Relaxed structures from a DFT study of a free-standing (110) film of 8 cation layers cut from polar orthorhombic (Pca21) ZrO2; polar axis c, with 3 H2O taken up on each face per 37 Å² cell

They can include metastable forms, forms that only their symmetry keeps from distorting, and reference structures, such as a clean host or a free molecule. Many lattices were held, and may come from another functional. Learned potentials proposed many of the starting structures, and made any amorphous part.

A film (12 H, 38 O and 16 Zr atoms), relaxed in r2SCAN+rVV10:
66
Lattice="5.0847 0 0 0 7.3097 0 0 0 31.9" pbc="T T F"
H 1.176 7.254 7.006
H 2.253 2.962 7.149
H 0.309 1.958 7.681
O 0.804 0.354 7.79
O 0.121 2.935 7.784
H 4.187 3.029 7.846
O 2.697 3.061 7.995
H 4.355 5.341 8.557
H 3.183 1.396 8.682
O 5.017 5.279 9.255
O 3.206 0.71 9.376
Zr 1.332 3.566 9.57
O 2.405 5.397 9.694
Zr 1.272 7.107 9.724
O 0.635 1.742 10.235
O 3.112 3.203 10.669
Zr 3.777 5.22 11.224
Zr 3.857 1.457 11.34
O 0.009 6.872 11.44
O 0.515 4.11 11.52
O 2.561 7.117 11.6
O 0.013 1.741 13.006
O 3.053 4.683 13.026
O 2.554 1.922 13.16
Zr 1.277 0.039 13.253
Zr 1.248 3.584 13.36
O 0.528 5.552 13.871
O 3.083 7.05 14.369
Zr 3.8 1.715 14.872
Zr 3.803 5.254 14.996
O 5.076 3.395 15.088
O 0.543 0.621 15.211
O 2.533 3.558 15.244
O 3.085 1.174 16.693
O 5.075 5.547 16.659
O 2.534 5.709 16.814
Zr 1.261 3.851 16.907
Zr 1.259 0.08 17.03
O 0.541 2.055 17.532
O 3.072 3.553 18.03
Zr 3.791 5.52 18.542
Zr 3.821 1.756 18.65
O 0.013 7.182 18.742
O 2.558 0.053 18.897
O 0.512 4.421 18.877
O 0.02 1.988 20.304
O 3.059 4.994 20.384
O 2.553 2.232 20.461
Zr 1.317 0.337 20.562
Zr 1.237 3.884 20.679
O 0.57 5.902 21.231
O 3.178 0.053 21.667
Zr 3.816 1.998 22.178
O 4.949 3.707 22.209
Zr 3.877 5.538 22.333
O 0.667 1.085 22.527
O 2.477 3.826 22.648
H 0.644 0.398 23.22
H 1.816 3.765 23.348
O 0.162 6.042 23.906
O 3.357 1.442 24.114
H 1.652 6.076 24.058
O 2.671 6.17 24.122
H 2.859 7.147 24.224
H 4.803 6.137 24.753
H 3.752 1.837 24.894
